Relaxed structures from a DFT study of As on Ga's site at the intrinsic stacking fault on (111) in GaP (F-43m)

They can include metastable forms, forms that only their symmetry keeps from distorting, and reference structures, such as a clean host or a free molecule. Many lattices were held, and may come from another functional. Learned potentials proposed many of the starting structures, and made any amorphous part.

A periodic cell with the fault and a point defect at one site (1 As, 95 Ga and 96 P atoms), relaxed in r2SCAN:
192
Lattice="11.5961 -6.695 0 0 13.3901 0 0 0 25.2799" pbc="T T T"
P 5.797 -3.346 2.346
P 9.664 -3.347 2.349
P 0 0.001 2.348
P 3.865 0.001 2.348
P 7.729 0.001 2.346
P 1.932 3.348 2.348
P 5.796 3.348 2.349
P 9.663 3.349 2.346
P -0.001 6.695 2.347
P 3.865 6.695 2.346
P 7.731 6.696 2.346
P 1.932 10.045 2.349
Ga 7.73 -4.462 3.134
Ga 1.932 -1.113 3.139
Ga 5.797 -1.115 3.136
Ga 9.661 -1.114 3.134
Ga 0.001 2.232 3.139
Ga 3.863 2.231 3.139
Ga 7.731 2.233 3.134
Ga 1.932 5.58 3.136
Ga 5.798 5.581 3.134
Ga 9.663 5.58 3.136
Ga -0.001 8.927 3.134
Ga 3.864 8.927 3.133
P 7.727 -4.461 5.499
P 1.931 -1.112 5.506
P 5.795 -1.114 5.502
P 9.659 -1.114 5.499
P 0.002 2.231 5.506
P 3.861 2.231 5.506
P 7.731 2.234 5.499
P 11.594 2.229 5.499
P 1.931 5.579 5.502
P 5.799 5.582 5.499
P 9.663 5.581 5.502
P 3.863 8.925 5.499
Ga 9.659 -5.574 6.285
Ga 7.728 -2.23 6.29
Ga 11.59 -2.23 6.285
Ga 1.932 1.117 6.308
Ga 5.799 1.12 6.286
Ga 9.661 1.117 6.29
Ga 3.868 4.465 6.285
Ga 7.731 4.465 6.29
Ga 1.931 7.811 6.29
Ga 5.796 7.812 6.289
Ga 0 11.155 6.285
Ga 3.862 11.155 6.286
P 9.652 -5.572 8.649
P 11.584 -2.226 8.65
P 5.803 1.123 8.649
P 3.871 4.469 8.649
P 11.594 4.455 8.65
P 3.861 11.15 8.65
P 7.725 -2.229 8.657
P 1.93 1.117 8.683
P 9.66 1.117 8.655
P 7.73 4.466 8.656
P 1.93 7.81 8.656
P 5.795 7.812 8.654
Ga 9.657 -3.344 9.449
Ga 3.885 -0.012 9.431
Ga 1.929 3.375 9.43
Ga 5.798 3.351 9.449
Ga 11.571 6.684 9.43
Ga 1.929 10.041 9.449
Ga 7.729 0.002 9.451
Ga 11.592 0.003 9.45
Ga 9.66 3.347 9.451
Ga 3.864 6.698 9.451
Ga 7.726 6.698 9.451
Ga 5.795 10.042 9.451
P 9.659 -3.345 11.828
P 3.987 -0.071 11.789
P 7.746 -0.002 11.828
P 11.587 0.02 11.827
P 5.794 3.35 11.828
P 9.647 3.336 11.827
P 1.928 3.491 11.789
P 11.468 6.626 11.789
P 3.867 6.714 11.827
P 7.709 6.693 11.827
P 1.929 10.044 11.829
P 5.807 10.029 11.827
Ga 7.725 -2.229 12.625
Ga 11.57 -2.198 12.632
As 1.929 1.117 12.6
Ga 5.832 1.121 12.632
Ga 9.661 1.118 12.628
Ga 11.576 4.431 12.632
Ga 3.882 4.496 12.632
Ga 7.728 4.466 12.625
Ga 1.929 7.811 12.625
Ga 5.795 7.812 12.628
Ga 9.621 7.817 12.632
Ga 3.878 11.125 12.632
P 7.727 -2.23 15.004
P 11.59 -2.225 15.006
P 5.801 1.117 15.006
P 9.66 1.118 15.007
P 3.864 4.47 15.006
P 7.728 4.466 15.004
P 11.589 4.46 15.006
P 1.929 7.812 15.004
P 5.794 7.812 15.007
P 9.654 7.812 15.006
P 3.865 11.155 15.006
P 1.928 1.117 15.112
Ga 5.798 -3.349 15.8
Ga 9.658 -3.345 15.797
Ga 3.881 -0.009 15.807
Ga 7.732 0 15.8
Ga 11.592 0.006 15.8
Ga 9.656 3.347 15.8
Ga 1.929 3.372 15.808
Ga 5.796 3.35 15.797
Ga 3.862 6.701 15.8
Ga 7.723 6.695 15.8
Ga 11.573 6.685 15.808
Ga 1.929 10.042 15.797
P 5.798 -3.347 18.165
P 9.662 -3.347 18.162
P 3.87 -0.003 18.17
P 7.731 -0.001 18.165
P 5.796 3.348 18.162
P 9.66 3.348 18.165
P 1.93 3.356 18.171
P -0.001 6.697 18.165
P 3.863 6.698 18.165
P 7.728 6.695 18.165
P 11.587 6.692 18.171
P 1.931 10.043 18.162
Ga 11.594 -4.462 18.95
Ga 1.931 -1.115 18.949
Ga 3.864 2.232 18.949
Ga 7.73 -4.463 18.952
Ga 5.802 -1.118 18.96
Ga 9.663 -1.115 18.952
Ga 7.729 2.231 18.952
Ga 11.594 2.234 18.952
Ga 1.931 5.586 18.96
Ga 5.795 5.58 18.952
Ga 9.656 5.577 18.961
Ga 3.864 8.929 18.952
P 7.731 -4.463 21.318
P 1.932 -1.115 21.316
P 5.8 -1.117 21.324
P 9.664 -1.115 21.318
P -0.001 2.232 21.317
P 3.865 2.232 21.316
P 7.73 2.231 21.318
P 1.932 5.583 21.324
P 5.797 5.579 21.318
P 9.66 5.578 21.325
P 0 8.928 21.318
P 3.865 8.928 21.318
Ga 9.663 -5.578 22.107
Ga 3.864 -2.231 22.107
Ga 7.733 -2.232 22.109
Ga 1.932 1.117 22.105
Ga 5.797 1.116 22.107
Ga 9.663 1.117 22.106
Ga 0 4.463 22.107
Ga 3.865 4.463 22.107
Ga 7.728 4.462 22.11
Ga 1.933 7.815 22.109
Ga 5.798 7.811 22.106
Ga 0 11.159 22.107
P 9.663 -5.579 24.473
P 3.865 -2.231 24.473
P 7.732 -2.232 24.474
P 1.932 1.117 24.472
P 5.797 1.116 24.473
P 9.663 1.117 24.472
P 0 4.464 24.474
P 3.865 4.463 24.472
P 7.729 4.463 24.475
P 1.933 7.813 24.475
P 5.798 7.811 24.472
P 0 11.16 24.473
Ga 5.798 -3.347 25.26
Ga 9.664 -3.348 25.263
Ga 0 0.001 25.262
Ga 3.865 0.001 25.261
Ga 7.731 0 25.26
Ga 1.932 3.348 25.261
Ga 5.796 3.347 25.263
Ga 9.664 3.349 25.26
Ga 0 6.696 25.261
Ga 3.865 6.695 25.26
Ga 7.73 6.695 25.26
Ga 1.932 10.045 25.263

A periodic cell with the fault and a point defect at one site (1 As, 95 Ga and 96 P atoms), relaxed in r2SCAN:
192
Lattice="11.5961 -6.695 0 0 13.3901 0 0 0 25.2799" pbc="T T T"
P 5.786 -3.341 2.34
P 9.661 -3.346 2.347
P 3.868 0.001 2.347
P 1.935 3.349 2.347
P 9.664 3.344 2.347
P 5.81 3.354 2.34
P 0 6.68 2.34
P 7.729 6.696 2.347
P 1.933 10.039 2.347
P 0 0 2.355
P 7.731 0 2.353
P 3.866 6.694 2.353
Ga 7.717 -4.456 3.112
Ga 1.938 -1.119 3.134
Ga 5.798 -1.114 3.141
Ga 9.661 -1.117 3.141
Ga 0 2.237 3.133
Ga 3.88 2.24 3.112
Ga 7.733 2.23 3.141
Ga 1.935 5.578 3.141
Ga 5.798 5.581 3.141
Ga 9.659 5.576 3.134
Ga 0 8.91 3.112
Ga 3.864 8.925 3.141
P 7.689 -4.44 5.473
P 1.939 -1.12 5.501
P 5.798 -1.112 5.512
P 9.66 -1.118 5.512
P 0 2.238 5.501
P 7.734 2.23 5.511
P 3.906 2.255 5.473
P 1.936 5.577 5.512
P 5.798 5.582 5.511
P 9.658 5.575 5.501
P 0 8.879 5.473
P 3.862 8.924 5.511
Ga 9.612 -5.55 6.241
Ga 1.984 1.145 6.241
Ga 0 11.099 6.241
Ga 3.867 -2.233 6.292
Ga 7.728 -2.227 6.302
Ga 5.804 1.115 6.302
Ga 9.66 1.111 6.302
Ga 0 4.465 6.293
Ga 3.868 4.468 6.302
Ga 7.729 4.462 6.292
Ga 1.936 7.806 6.302
Ga 5.793 7.81 6.302
As 0 -0.001 8.207
P 9.597 -5.542 8.64
P 1.999 1.154 8.639
P 0 11.082 8.64
P 3.879 -2.24 8.664
P 7.742 -2.242 8.671
P 5.785 1.11 8.671
P 9.666 1.13 8.671
P 0 4.479 8.664
P 3.854 4.453 8.671
P 7.717 4.455 8.664
P 1.931 7.824 8.671
P 5.812 7.805 8.671
Ga 5.81 -3.355 9.48
Ga 9.688 -3.314 9.516
Ga 3.883 -0.038 9.516
Ga 7.731 -0.001 9.473
Ga 5.787 3.34 9.48
Ga 1.909 3.381 9.516
Ga 9.622 3.351 9.516
Ga 0 6.708 9.48
Ga 3.866 6.694 9.473
Ga 7.713 6.657 9.516
Ga 1.975 10.045 9.516
P 0 -0.001 11.663
P 7.731 0 11.846
P 5.795 3.345 11.85
P 3.866 6.695 11.846
P 9.67 -3.367 11.872
P 5.801 -3.35 11.85
P 3.845 0.004 11.872
P 1.926 3.328 11.872
P 9.677 3.363 11.872
P 0 6.698 11.85
P 7.751 6.699 11.872
P 1.919 10.058 11.872
Ga 9.762 -5.637 12.634
Ga 3.866 -2.233 12.647
Ga 7.739 -2.237 12.642
Ga 1.834 1.059 12.635
Ga 5.79 1.111 12.642
Ga 9.663 1.125 12.642
Ga 0 4.464 12.648
Ga 3.857 4.458 12.642
Ga 7.73 4.462 12.648
Ga 1.933 7.82 12.642
Ga 5.806 7.806 12.643
Ga 0 11.272 12.635
P 9.667 -5.581 15.018
P 3.867 -2.232 15.023
P 7.733 -2.232 15.018
P 1.931 1.115 15.019
P 5.798 1.115 15.018
P 9.664 1.117 15.018
P 0.001 4.464 15.023
P 3.865 4.463 15.018
P 7.731 4.463 15.023
P 1.934 7.812 15.018
P 5.8 7.81 15.018
P 0 11.161 15.018
Ga 9.665 -3.354 15.806
Ga 5.799 -3.347 15.806
Ga 0.001 0 15.811
Ga 3.86 0.003 15.806
Ga 7.731 0 15.804
Ga 1.933 3.341 15.806
Ga 5.799 3.348 15.806
Ga 9.67 3.351 15.806
Ga 0.001 6.696 15.806
Ga 3.866 6.695 15.804
Ga 7.738 6.699 15.806
Ga 1.928 10.047 15.806
P 5.8 -3.348 18.172
P 9.665 -3.347 18.172
P 0.001 0 18.176
P 3.866 0 18.172
P 7.731 0 18.17
P 1.933 3.348 18.172
P 5.798 3.347 18.172
P 9.664 3.348 18.172
P 0.001 6.697 18.172
P 3.866 6.695 18.17
P 7.731 6.695 18.172
P 1.934 10.043 18.172
Ga 7.733 -4.464 18.957
Ga 1.933 -1.115 18.957
Ga 5.799 -1.115 18.955
Ga 9.664 -1.116 18.956
Ga 0.001 2.231 18.957
Ga 3.865 2.231 18.957
Ga 7.732 2.232 18.955
Ga 1.934 5.579 18.955
Ga 5.799 5.58 18.955
Ga 9.665 5.58 18.957
Ga 0.001 8.929 18.957
Ga 3.866 8.927 18.956
P 7.731 -4.463 21.325
P 1.933 -1.115 21.324
P 5.799 -1.116 21.322
P 9.664 -1.115 21.323
P 0.001 2.231 21.324
P 3.866 2.232 21.325
P 7.731 2.232 21.323
P 1.934 5.579 21.322
P 5.799 5.579 21.322
P 9.665 5.58 21.324
P 0.001 8.927 21.325
P 3.866 8.927 21.323
Ga 9.664 -5.579 22.11
Ga 3.865 -2.231 22.105
Ga 7.732 -2.231 22.108
Ga 1.933 1.116 22.11
Ga 5.799 1.116 22.108
Ga 9.664 1.116 22.108
Ga 0.001 4.462 22.105
Ga 3.866 4.464 22.108
Ga 7.733 4.464 22.105
Ga 1.934 7.811 22.108
Ga 5.798 7.81 22.108
Ga 0.001 11.159 22.11
P 9.664 -5.579 24.478
P 3.862 -2.23 24.471
P 7.73 -2.231 24.476
P 1.933 1.115 24.478
P 5.8 1.117 24.476
P 9.664 1.114 24.476
P 0 4.459 24.471
P 3.867 4.464 24.476
P 7.735 4.465 24.471
P 1.933 7.809 24.476
P 5.797 7.811 24.476
P 0.001 11.159 24.478
Ga 5.793 -3.345 25.255
Ga 9.663 -3.347 25.26
Ga 0 0 25.266
Ga 3.867 0 25.26
Ga 7.731 0 25.263
Ga 1.934 3.348 25.26
Ga 9.664 3.346 25.26
Ga 5.804 3.351 25.254
Ga 0 6.688 25.254
Ga 3.866 6.695 25.263
Ga 7.73 6.695 25.26
Ga 1.934 10.041 25.26

A periodic cell with the fault and a point defect at one site (1 As, 95 Ga and 96 P atoms), relaxed in r2SCAN:
192
Lattice="11.5961 -6.695 0 0 13.3901 0 0 0 25.2799" pbc="T T T"
P 5.793 -3.345 2.337
P 9.665 -3.35 2.344
P 0.002 -0.002 2.348
P 3.867 -0.001 2.343
P 7.733 -0.002 2.347
P 1.935 3.346 2.343
P 5.807 3.35 2.338
P 9.666 3.345 2.343
P 0.002 6.685 2.337
P 3.868 6.693 2.347
P 7.733 6.694 2.344
P 1.934 10.041 2.343
Ga 7.724 -4.46 3.12
Ga 1.936 -1.118 3.133
Ga 5.799 -1.116 3.133
Ga 9.665 -1.119 3.133
Ga 0.002 2.232 3.133
Ga 3.876 2.235 3.12
Ga 7.735 2.231 3.133
Ga 1.935 5.576 3.133
Ga 5.802 5.579 3.133
Ga 9.665 5.577 3.133
Ga 0.002 8.916 3.12
Ga 3.866 8.926 3.133
P 7.719 -4.457 5.482
P 1.936 -1.118 5.501
P 5.799 -1.116 5.501
P 9.665 -1.119 5.501
P 0.001 2.232 5.501
P 3.878 2.237 5.483
P 7.734 2.231 5.501
P 1.935 5.576 5.501
P 5.801 5.579 5.501
P 9.663 5.577 5.501
P 0.001 8.911 5.482
P 3.865 8.926 5.501
Ga 9.649 -5.571 6.26
Ga 3.869 -2.234 6.292
Ga 7.731 -2.232 6.289
Ga 1.949 1.123 6.261
Ga 5.801 1.115 6.289
Ga 9.665 1.113 6.289
Ga 0.002 4.464 6.292
Ga 3.868 4.463 6.289
Ga 7.731 4.461 6.292
Ga 1.934 7.808 6.289
Ga 5.798 7.81 6.289
Ga 0.002 11.139 6.261
P 9.553 -5.514 8.612
P 2.042 1.176 8.614
P 0.003 11.03 8.613
P 3.868 -2.233 8.659
P 7.72 -2.221 8.656
P 5.814 1.12 8.656
P 9.661 1.1 8.656
P 0.002 4.463 8.659
P 3.878 4.472 8.656
P 7.732 4.462 8.659
P 1.938 7.794 8.656
P 5.784 7.814 8.656
Ga 5.801 -3.349 9.454
Ga 9.651 -3.319 9.458
As 0.001 0 9.453
Ga 3.898 -0.004 9.459
Ga 7.731 0 9.452
Ga 5.799 3.347 9.454
Ga 9.648 3.321 9.458
Ga 1.948 3.373 9.458
Ga 0.001 6.695 9.454
Ga 3.866 6.693 9.452
Ga 7.701 6.692 9.458
Ga 1.953 10.015 9.458
P 5.8 -3.349 11.833
P 9.664 -3.347 11.834
P 3.87 0 11.834
P 7.733 -0.001 11.831
P 1.937 3.348 11.834
P 5.8 3.346 11.833
P 9.666 3.344 11.834
P 0.002 6.694 11.833
P 3.868 6.694 11.831
P 7.731 6.695 11.834
P 1.935 10.039 11.834
P 0.003 -0.001 11.986
Ga 3.868 -2.233 12.631
Ga 7.732 -2.23 12.631
Ga 5.803 1.115 12.631
Ga 9.664 1.112 12.63
Ga 0.002 4.463 12.631
Ga 3.869 4.465 12.631
Ga 7.733 4.462 12.631
Ga 1.937 7.807 12.631
Ga 5.798 7.81 12.63
Ga 9.647 -5.569 12.654
Ga 1.955 1.126 12.656
Ga 0.002 11.135 12.655
P 9.656 -5.574 15.026
P 3.867 -2.232 15.008
P 7.732 -2.231 15.007
P 1.947 1.121 15.027
P 5.804 1.115 15.008
P 9.667 1.112 15.007
P 0.004 4.46 15.008
P 3.871 4.464 15.008
P 7.736 4.463 15.008
P 1.936 7.807 15.007
P 5.799 7.811 15.007
P 0.003 11.144 15.026
Ga 5.8 -3.348 15.798
Ga 9.664 -3.343 15.806
Ga 0.004 -0.001 15.788
Ga 3.876 -0.001 15.807
Ga 7.734 -0.001 15.798
Ga 5.804 3.347 15.798
Ga 9.664 3.34 15.806
Ga 1.94 3.353 15.807
Ga 0.004 6.692 15.798
Ga 3.869 6.694 15.798
Ga 7.727 6.694 15.806
Ga 1.94 10.036 15.807
P 5.801 -3.349 18.163
P 9.666 -3.346 18.169
P 0.003 -0.001 18.157
P 3.871 -0.003 18.169
P 7.734 -0.001 18.164
P 1.935 3.349 18.169
P 5.801 3.346 18.163
P 9.664 3.345 18.169
P 0.003 6.694 18.163
P 3.868 6.694 18.163
P 7.731 6.692 18.169
P 1.938 10.04 18.169
Ga 1.934 -1.116 18.95
Ga 0.003 2.229 18.95
Ga 9.668 5.579 18.95
Ga 7.733 -4.464 18.952
Ga 5.803 -1.118 18.954
Ga 9.666 -1.115 18.954
Ga 3.868 2.231 18.952
Ga 7.732 2.229 18.954
Ga 1.936 5.58 18.954
Ga 5.799 5.577 18.954
Ga 0.003 8.925 18.952
Ga 3.87 8.924 18.954
P 7.733 -4.465 21.319
P 1.934 -1.117 21.315
P 5.802 -1.118 21.319
P 9.666 -1.116 21.319
P 0.002 2.229 21.316
P 3.868 2.23 21.318
P 7.732 2.229 21.319
P 1.936 5.579 21.319
P 5.8 5.577 21.319
P 9.667 5.578 21.315
P 0.003 8.925 21.318
P 3.869 8.924 21.319
Ga 9.666 -5.581 22.105
Ga 3.867 -2.232 22.102
Ga 7.734 -2.233 22.107
Ga 1.935 1.114 22.105
Ga 5.801 1.113 22.106
Ga 9.666 1.115 22.106
Ga 0.003 4.46 22.102
Ga 3.867 4.462 22.106
Ga 7.735 4.463 22.102
Ga 1.936 7.81 22.106
Ga 5.801 7.809 22.106
Ga 0.003 11.157 22.105
P 9.666 -5.581 24.471
P 3.866 -2.232 24.467
P 7.734 -2.233 24.472
P 1.935 1.114 24.471
P 5.801 1.114 24.472
P 9.666 1.114 24.472
P 0.003 4.459 24.467
P 3.868 4.462 24.472
P 7.736 4.463 24.467
P 1.936 7.809 24.472
P 5.801 7.809 24.472
P 0.003 11.157 24.471
Ga 5.797 -3.347 25.253
Ga 9.667 -3.349 25.258
Ga 0.003 -0.002 25.26
Ga 3.867 -0.002 25.258
Ga 7.733 -0.002 25.26
Ga 1.935 3.346 25.258
Ga 5.804 3.348 25.253
Ga 9.666 3.346 25.258
Ga 0.003 6.69 25.253
Ga 3.868 6.693 25.26
Ga 7.734 6.693 25.258
Ga 1.935 10.042 25.258

A periodic cell with the fault and a point defect at one site (1 As, 95 Ga and 96 P atoms), relaxed in r2SCAN:
192
Lattice="11.5961 -6.695 0 0 13.3901 0 0 0 25.2799" pbc="T T T"
P 0.003 -0.002 2.349
P 3.868 -0.002 2.35
P 7.734 -0.001 2.347
P 3.868 6.693 2.347
P 1.935 10.041 2.35
P 5.803 -3.35 2.352
P 9.667 -3.35 2.35
P 1.936 3.345 2.35
P 5.799 3.345 2.351
P 9.667 3.346 2.35
P 0.003 6.695 2.351
P 7.735 6.694 2.35
Ga 7.735 -4.466 3.14
Ga 1.935 -1.117 3.139
Ga 5.802 -1.117 3.136
Ga 9.666 -1.117 3.136
Ga 0.003 2.23 3.139
Ga 3.867 2.229 3.14
Ga 7.734 2.23 3.136
Ga 1.936 5.578 3.136
Ga 5.801 5.578 3.136
Ga 9.667 5.578 3.139
Ga 0.003 8.927 3.14
Ga 3.868 8.924 3.136
P 7.735 -4.466 5.506
P 1.935 -1.117 5.505
P 5.801 -1.117 5.501
P 9.666 -1.117 5.502
P 0.003 2.23 5.506
P 3.867 2.229 5.506
P 7.734 2.229 5.502
P 1.936 5.578 5.501
P 5.801 5.578 5.501
P 9.667 5.578 5.505
P 0.003 8.927 5.506
P 3.868 8.924 5.501
Ga 9.667 -5.582 6.297
Ga 3.869 -2.234 6.288
Ga 7.733 -2.233 6.29
Ga 1.934 1.113 6.297
Ga 5.802 1.114 6.29
Ga 9.666 1.114 6.29
Ga 0.003 4.463 6.288
Ga 3.869 4.462 6.29
Ga 7.733 4.461 6.288
Ga 1.936 7.809 6.29
Ga 5.8 7.809 6.29
Ga 0.003 11.158 6.297
P 9.667 -5.582 8.663
P 3.869 -2.234 8.652
P 7.732 -2.232 8.655
P 1.933 1.113 8.663
P 5.802 1.115 8.655
P 9.665 1.113 8.655
P 0.002 4.464 8.652
P 3.869 4.463 8.655
P 7.731 4.46 8.652
P 1.935 7.808 8.655
P 5.799 7.81 8.655
P 0.002 11.159 8.663
Ga 9.666 -3.345 9.445
Ga 3.871 -0.004 9.445
Ga 1.935 3.35 9.445
Ga 9.663 3.344 9.446
Ga 7.73 6.691 9.445
Ga 1.938 10.039 9.445
Ga 5.801 -3.349 9.45
Ga 0.002 -0.001 9.471
Ga 7.733 -0.001 9.451
Ga 5.8 3.346 9.451
Ga 0.002 6.694 9.451
Ga 3.868 6.694 9.451
P 5.802 -3.35 11.829
P 9.666 -3.338 11.82
P 3.876 -0.007 11.821
P 7.732 -0.001 11.827
P 5.797 3.345 11.829
P 9.656 3.342 11.821
P 1.934 3.356 11.82
P 0.001 6.697 11.829
P 3.867 6.694 11.827
P 7.723 6.688 11.82
P 1.943 10.037 11.821
P 0.002 -0.001 11.856
Ga 9.641 -5.567 12.603
Ga 3.87 -2.235 12.623
Ga 7.732 -2.231 12.625
Ga 1.957 1.128 12.605
Ga 5.801 1.113 12.625
Ga 9.663 1.114 12.625
Ga 0.002 4.465 12.623
Ga 3.866 4.464 12.625
Ga 7.73 4.46 12.623
Ga 1.936 7.809 12.625
Ga 5.798 7.808 12.625
Ga 0.002 11.132 12.605
P 9.53 -5.503 14.957
P 3.869 -2.233 15.002
P 7.72 -2.218 15.001
P 5.819 1.119 15.001
P 9.66 1.097 15.001
P 2.067 1.189 14.96
P 0.002 4.464 15.002
P 3.88 4.476 15.001
P 7.731 4.462 15.002
P 1.94 7.791 15.001
P 5.78 7.815 15.001
P 0.003 11.008 14.961
Ga 5.803 -3.349 15.793
Ga 9.649 -3.313 15.798
As 0 -0.001 15.763
Ga 3.907 -0.006 15.799
Ga 7.733 -0.001 15.796
Ga 5.799 3.346 15.793
Ga 9.643 3.316 15.798
Ga 1.95 3.381 15.798
Ga 0.002 6.696 15.793
Ga 3.867 6.693 15.796
Ga 7.693 6.69 15.798
Ga 1.959 10.01 15.799
P 5.799 -3.348 18.161
P 9.662 -3.345 18.162
P 3.873 -0.001 18.163
P 7.733 -0.001 18.164
P 5.801 3.347 18.161
P 9.663 3.342 18.162
P 1.938 3.351 18.162
P 0.002 6.693 18.161
P 3.868 6.693 18.164
P 7.728 6.695 18.162
P 1.937 10.036 18.163
P 0.003 -0.002 18.251
Ga 7.73 -4.463 18.952
Ga 1.954 -1.128 18.963
Ga 5.804 -1.118 18.955
Ga 9.665 -1.114 18.955
Ga 3.87 2.232 18.951
Ga 7.73 2.228 18.955
Ga 0.002 2.252 18.962
Ga 1.936 5.582 18.955
Ga 5.797 5.577 18.955
Ga 9.647 5.567 18.963
Ga 0.002 8.923 18.951
Ga 3.87 8.923 18.955
P 7.733 -4.465 21.318
P 1.942 -1.121 21.327
P 5.802 -1.118 21.321
P 9.666 -1.116 21.321
P 0.002 2.237 21.326
P 3.868 2.231 21.317
P 7.732 2.23 21.321
P 1.934 5.579 21.321
P 5.8 5.577 21.321
P 9.66 5.575 21.327
P 0.002 8.925 21.317
P 3.869 8.925 21.321
Ga 9.665 -5.58 22.107
Ga 3.873 -2.236 22.117
Ga 7.735 -2.233 22.109
Ga 1.936 1.115 22.106
Ga 5.8 1.114 22.108
Ga 9.665 1.116 22.108
Ga 0.003 4.467 22.116
Ga 3.867 4.462 22.108
Ga 7.729 4.46 22.116
Ga 1.936 7.811 22.108
Ga 5.801 7.808 22.108
Ga 0.003 11.156 22.106
P 9.666 -5.58 24.473
P 3.871 -2.235 24.481
P 7.735 -2.234 24.475
P 1.936 1.114 24.473
P 5.8 1.114 24.474
P 9.667 1.115 24.474
P 0.003 4.464 24.48
P 3.868 4.461 24.474
P 7.732 4.461 24.481
P 1.936 7.81 24.474
P 5.802 7.809 24.475
P 0.003 11.157 24.473
Ga 5.804 -3.351 25.267
Ga 9.667 -3.349 25.264
Ga 0.003 -0.002 25.262
Ga 3.868 -0.002 25.264
Ga 7.734 -0.001 25.261
Ga 1.936 3.346 25.264
Ga 5.799 3.345 25.266
Ga 9.667 3.346 25.264
Ga 0.003 6.696 25.266
Ga 3.869 6.693 25.261
Ga 7.735 6.694 25.264
Ga 1.936 10.041 25.263
